Relaxed structures: Fm-3m NaI(110) on P-4m2 HgCdTe2(100) [zincblende (110)]

1 cell of NaI(110) on 1 of HgCdTe2(100), with [1-10] along [010]; the film is strained by +2.7% and +2.1% in the plane and −1.5% along its normal. The learned potential PET-MAD placed the film on the substrate, for up to three pairs of terminations. DFT then relaxed up to 6 Å on each side of the interface, with the rest of the substrate held and the rest of the film rigid, and the same atoms of each slab alone.

The interface (5 Cd, 5 Hg, 8 I, 8 Na and 10 Te atoms), relaxed in r2SCAN+rVV10:
36
Lattice="4.6089 0 0 0 6.5552 0 0 0 51.84" pbc="T T F"
Te 2.302 4.779 6.504
Hg 4.608 6.106 7.303
Cd 2.307 3.359 8.944
Te 0.002 1.704 9.046
Hg 0 0 11.326
Te 2.304 4.909 11.326
Te 0 1.646 13.631
Cd 2.304 3.278 13.631
Hg 0 0 15.935
Te 2.304 4.909 15.935
Te 0 1.646 18.24
Cd 2.304 3.278 18.24
Hg 0 0 20.544
Te 2.304 4.909 20.544
Te 0 1.646 22.849
Cd 2.304 3.278 22.849
Te 2.31 4.985 25.093
Hg 0.005 0.091 25.229
Cd 2.311 3.166 27.166
Te 0.007 1.566 27.594
I 2.321 4.504 29.838
Na 2.318 1.087 29.911
Na 0.018 4.408 32.005
I 0.016 1.151 32.078
Na 2.322 1.149 34.281
I 2.323 4.426 34.254
I 0.019 1.147 36.493
Na 0.019 4.424 36.493
Na 2.324 1.147 38.714
I 2.324 4.424 38.714
I 0.019 1.147 40.935
Na 0.019 4.424 40.935
I 2.323 4.425 43.132
Na 2.328 1.149 43.255
Na 0.019 4.43 45.138
I 0.02 1.147 45.384

The strained slab of Fm-3m NaI(110) alone (8 I and 8 Na atoms), relaxed in r2SCAN+rVV10:
16
Lattice="4.6089 0 0 0 6.5552 0 0 0 28.8" pbc="T T F"
I 2.325 4.42 6.627
Na 2.325 1.145 6.89
Na 0.022 4.419 8.75
I 0.021 1.143 8.895
Na 2.326 1.141 11.111
I 2.326 4.42 11.068
I 0.023 1.143 13.281
Na 0.023 4.42 13.281
Na 2.327 1.143 15.503
I 2.327 4.42 15.503
I 0.023 1.143 17.724
Na 0.023 4.42 17.724
I 2.327 4.421 19.921
Na 2.331 1.145 20.043
Na 0.022 4.426 21.926
I 0.023 1.143 22.173

The interface (5 Cd, 5 Hg, 8 I, 8 Na and 10 Te atoms), relaxed in r2SCAN+rVV10:
36
Lattice="4.6089 0 0 0 6.5552 0 0 0 53.76" pbc="T T F"
Te 0.003 1.51 7.446
Cd 2.307 2.846 8.266
Hg 0.003 0.12 9.869
Te 2.305 4.975 10.037
Te 0 1.646 12.291
Cd 2.304 3.278 12.291
Hg 0 0 14.596
Te 2.304 4.909 14.596
Te 0 1.646 16.9
Cd 2.304 3.278 16.9
Hg 0 0 19.205
Te 2.304 4.909 19.205
Te 0 1.646 21.509
Cd 2.304 3.278 21.509
Hg 0 0 23.814
Te 2.304 4.909 23.814
Te 4.595 1.712 26.06
Cd 2.29 3.346 26.183
Hg 4.589 6.341 28.03
Te 2.286 4.813 28.554
I 4.594 1.344 30.771
Na 4.588 4.517 30.955
Na 2.288 1.279 32.943
I 2.285 4.571 33.063
I 4.59 1.292 35.221
Na 4.588 4.567 35.275
Na 2.284 1.291 37.468
I 2.284 4.569 37.468
I 4.588 1.291 39.69
Na 4.588 4.569 39.69
Na 2.284 1.291 41.911
I 2.284 4.569 41.911
I 4.588 1.292 44.108
Na 4.592 4.571 44.23
Na 2.283 1.297 46.113
I 2.285 4.569 46.36
